Relaxed crystal structures

MgMn2NiP2 (P-4m2), relaxed in r2SCAN:
{"group": "P-4m2", "cell": {"a": 3.996, "c": 5.732}, "sites": [["Mn", "1a", 0, 0, 0], ["Mn", "1b", 0.5, 0.5, 0], ["Mg", "1c", 0.5, 0.5, 0.5], ["Ni", "1d", 0, 0, 0.5], ["P", "2g", 0, 0.5, 0.2453]]}

LiMn3CuP3 (Pmn21), relaxed in r2SCAN:
{"group": "Pmn2_1", "cell": {"a": 3.941, "b": 5.649, "c": 11.968}, "sites": [["Mn", "2a", 0, 0.0291, 0], ["Mn", "2a", 0, -0.0512, 0.3362], ["Mn", "2a", 0, 0.0376, 0.6722], ["P", "2a", 0, 0.2061, 0.1808], ["P", "2a", 0, 0.2117, 0.489], ["P", "2a", 0, 0.2929, 0.8391], ["Li", "2a", 0, 0.5233, 0.0326], ["Cu", "2a", 0, 0.4679, 0.333]]}

KMn3CuP3 (P4/nmm), relaxed in r2SCAN:
{"group": "P4/nmm", "origin": 1, "cell": {"a": 4.015, "c": 18.478}, "sites": [["Mn", "2a", 0, 0, 0], ["Mn", "4f", 0, 0, 0.3505], ["Cu", "2b", 0, 0, 0.5], ["K", "2c", 0, 0.5, 0.8254], ["P", "2c", 0, 0.5, 0.0668], ["P", "2c", 0, 0.5, 0.2808], ["P", "2c", 0, 0.5, 0.5726]]}

BaMn3NiP3 (P4/nmm), relaxed in r2SCAN:
{"group": "P4/nmm", "origin": 1, "cell": {"a": 3.963, "c": 18.442}, "sites": [["Mn", "2a", 0, 0, 0], ["Mn", "4f", 0, 0, 0.3579], ["Ni", "2b", 0, 0, 0.5], ["Ba", "2c", 0, 0.5, 0.8205], ["P", "2c", 0, 0.5, 0.0755], ["P", "2c", 0, 0.5, 0.2834], ["P", "2c", 0, 0.5, 0.5627]]}

Li3Mn7Cu3P7 (Cm), relaxed in r2SCAN:
{"group": "Cm", "cell": {"a": 28.409, "b": 3.97, "c": 5.684, "beta": 99.13}, "sites": [["Mn", "2a", 0, 0, 0], ["Mn", "2a", 0.1436, 0, 0.1424], ["Mn", "2a", 0.2881, 0, 0.3367], ["Mn", "2a", 0.4309, 0, 0.4428], ["Mn", "2a", 0.5722, 0, 0.0708], ["Mn", "2a", 0.717, 0, 0.2638], ["Mn", "2a", 0.8586, 0, 0.3984], ["Cu", "2a", 0.5762, 0, 0.5918], ["Cu", "2a", 0.284, 0, 0.8155], ["Cu", "2a", 0.4288, 0, 0.9445], ["Li", "2a", 0.8562, 0, 0.8915], ["Li", "2a", 0.0057, 0, 0.5087], ["Li", "2a", 0.1595, 0, 0.6569], ["P", "2a", 0.0746, 0, 0.8254], ["P", "2a", 0.2211, 0, 1.0287], ["P", "2a", 0.3591, 0, 0.1475], ["P", "2a", 0.5008, 0, 0.248], ["P", "2a", 0.6388, 0, 0.3771], ["P", "2a", 0.7858, 0, 0.5807], ["P", "2a", 0.9285, 0, 0.6977]]}

Li3Mn7Cu3P7 (Cm), relaxed in r2SCAN:
{"group": "Cm", "cell": {"a": 28.691, "b": 3.926, "c": 5.83, "beta": 96.77}, "sites": [["Mn", "2a", 0, 0, 0], ["Mn", "2a", 0.1459, 0, 0.1554], ["Mn", "2a", 0.2913, 0, 0.3117], ["Mn", "2a", 0.4351, 0, 0.4761], ["Mn", "2a", 0.5731, 0, 0.1131], ["Mn", "2a", 0.7185, 0, 0.2695], ["Mn", "2a", 0.8629, 0, 0.4275], ["Cu", "2a", 0.5962, 0, 0.6852], ["Cu", "2a", 0.2651, 0, 0.7319], ["Cu", "2a", 0.4298, 0, 0.9572], ["Li", "2a", 0.8508, 0, 0.915], ["Li", "2a", 0.015, 0, 0.5117], ["Li", "2a", 0.1637, 0, 0.667], ["P", "2a", 0.0774, 0, 0.8591], ["P", "2a", 0.2228, 0, 0.0313], ["P", "2a", 0.3681, 0, 0.1901], ["P", "2a", 0.4977, 0, 0.2409], ["P", "2a", 0.6408, 0, 0.3935], ["P", "2a", 0.7868, 0, 0.5665], ["P", "2a", 0.9297, 0, 0.7195]]}

KMn3CuP3 (Pmm2), relaxed in r2SCAN:
{"group": "Pmm2", "cell": {"a": 3.985, "b": 3.98, "c": 9.579}, "sites": [["K", "1a", 0, 0, 0], ["P", "1a", 0, 0, 0.5025], ["P", "1d", 0.5, 0.5, 0.2164], ["P", "1d", 0.5, 0.5, 0.7894], ["Mn", "1b", 0, 0.5, 0.3553], ["Mn", "1c", 0.5, 0, 0.3506], ["Mn", "1b", 0, 0.5, 0.6551], ["Cu", "1c", 0.5, 0, 0.6609]]}

KMn3CuP3 (Pmmn), relaxed in r2SCAN:
{"group": "Pmmn", "origin": 1, "cell": {"a": 4.038, "b": 4.029, "c": 18.439}, "sites": [["Mn", "2a", 0, 0, -0.0022], ["Mn", "2a", 0, 0, 0.2826], ["Mn", "2a", 0, 0, 0.7193], ["Cu", "2a", 0, 0, 0.1409], ["K", "2b", 0, 0.5, 0.5659], ["P", "2b", 0, 0.5, 0.0718], ["P", "2b", 0, 0.5, 0.7911], ["P", "2b", 0, 0.5, 0.3569]]}
